Relaxed crystal structures

BaSi2O5 (C2/c), relaxed in r2SCAN0:
{"group": "C2/c", "cell": {"a": 23.142, "b": 4.643, "c": 13.605, "beta": 97.5}, "sites": [["Ba", "4a", 0, 0, 0], ["Ba", "8f", 0.1637, 0.4524, 0.4361], ["Si", "8f", 0.0665, 0.1065, 0.771], ["Si", "8f", 0.1023, 0.4118, 0.1506], ["Si", "8f", 0.2371, 0.3769, 0.1796], ["O", "4e", 0, 0.7749, 0.25], ["O", "8f", 0.0704, 0.4672, 0.5504], ["O", "8f", 0.0702, 0.1206, 0.1808], ["O", "8f", 0.0864, 0.0066, 0.3786], ["O", "8f", 0.1072, 0.3801, 0.7477], ["O", "8f", 0.1689, 0.3276, 0.1357], ["O", "8f", 0.2294, 0.0076, 0.9056], ["O", "8f", 0.2374, 0.4343, 0.7805]]}

La2SiO5 (P21/c), relaxed in r2SCAN0:
{"group": "P2_1/c", "cell": {"a": 9.266, "b": 7.578, "c": 6.994, "beta": 108.93}, "sites": [["La", "4e", 0.0103, 0.1252, 0.2327], ["La", "4e", 0.3898, 0.1572, 0.095], ["Si", "4e", 0.2992, 0.5746, 0.0421], ["O", "4e", 0.1119, 0.1271, 0.9535], ["O", "4e", 0.1212, 0.6306, 0.9944], ["O", "4e", 0.2915, 0.073, 0.3682], ["O", "4e", 0.3661, 0.0369, 0.7516], ["O", "4e", 0.409, 0.7393, 0.0525]]}

La5Si3O13 (P63/m), relaxed in r2SCAN0:
{"group": "P6_3/m", "cell": {"a": 9.791, "c": 7.131}, "sites": [["La", "4f", "1/3", "2/3", 0.0125], ["La", "6h", 0.0109, 0.2431, 0.25], ["Si", "6h", 0.4, 0.3665, 0.25], ["O", "2a", 0, 0, 0.25], ["O", "6h", 0.1562, 0.6847, 0.25], ["O", "6h", 0.5287, 0.119, 0.25], ["O", "12i", 0.0943, 0.3443, 0.5689]]}

AgSbSiO5 (Pnna), relaxed in r2SCAN0:
{"group": "Pnna", "cell": {"a": 12.7, "b": 10.682, "c": 6.259}, "sites": [["Ag", "8e", 0.1324, 0.0981, 0.4648], ["Sb", "4a", 0, 0, 0], ["Sb", "4d", 0.8672, 0.25, 0.25], ["Si", "4c", 0.25, 0, 0.9219], ["Si", "4d", 0.4372, 0.25, 0.25], ["O", "8e", 0.0154, 0.1322, 0.7873], ["O", "8e", 0.0236, 0.6209, 0.7282], ["O", "8e", 0.1406, 0.7256, 0.0529], ["O", "8e", 0.149, 0.0109, 0.0771], ["O", "8e", 0.2426, 0.6203, 0.7358]]}

GaSiO3 (P-31m), relaxed in r2SCAN0:
{"group": "P-31m", "cell": {"a": 4.62, "c": 6.071}, "sites": [["Ga", "2e", 0, 0, 0.3031], ["Si", "2c", "1/3", "2/3", 0], ["O", "6k", 0.3639, 0, 0.159]]}

GaSiO3 (I41/a), relaxed in r2SCAN0:
{"group": "I4_1/a", "origin": 2, "cell": {"a": 13.655, "c": 13.486}, "sites": [["Ga", "16f", 0.4403, 0.3639, 0.125], ["Si", "16f", 0.0637, 0.3905, 0.1607], ["Ga", "16f", 0.179, 0.5965, 0.1249], ["Si", "16f", 0.3996, 0.6419, 0.0864], ["O", "16f", 0.1272, 0.2977, 0.125], ["O", "16f", 0.11, 0.4878, 0.1187], ["O", "16f", 0.1369, 0.6811, 0.2239], ["O", "16f", 0.1418, 0.6895, 0.0319], ["O", "16f", 0.3086, 0.5775, 0.1204], ["O", "16f", 0.4922, 0.623, 0.1588]]}

Sc2SiO5 (C2/c), relaxed in r2SCAN0:
{"group": "C2/c", "cell": {"a": 13.604, "b": 6.394, "c": 9.937, "beta": 121.04}, "sites": [["Sc", "8f", 0.0453, 0.245, 0.4875], ["Sc", "8f", 0.1409, 0.1165, 0.8444], ["Si", "8f", 0.1812, 0.4026, 0.309], ["O", "8f", 0.0133, 0.0944, 0.8921], ["O", "8f", 0.0814, 0.4713, 0.1349], ["O", "8f", 0.1298, 0.2056, 0.3555], ["O", "8f", 0.2023, 0.1556, 0.6879], ["O", "8f", 0.2026, 0.4159, 0.9332]]}

AgSbSiO5 (C2/c), relaxed in r2SCAN0:
{"group": "C2/c", "cell": {"a": 6.795, "b": 8.705, "c": 7.202, "beta": 116.13}, "sites": [["Ag", "4e", 0, 0.1635, 0.25], ["Sb", "4b", 0, 0.5, 0], ["Si", "4e", 0, 0.1853, 0.75], ["O", "4e", 0, 0.5756, 0.75], ["O", "8f", 0.194, 0.0719, 0.9022], ["O", "8f", 0.4084, 0.2054, 0.3787]]}
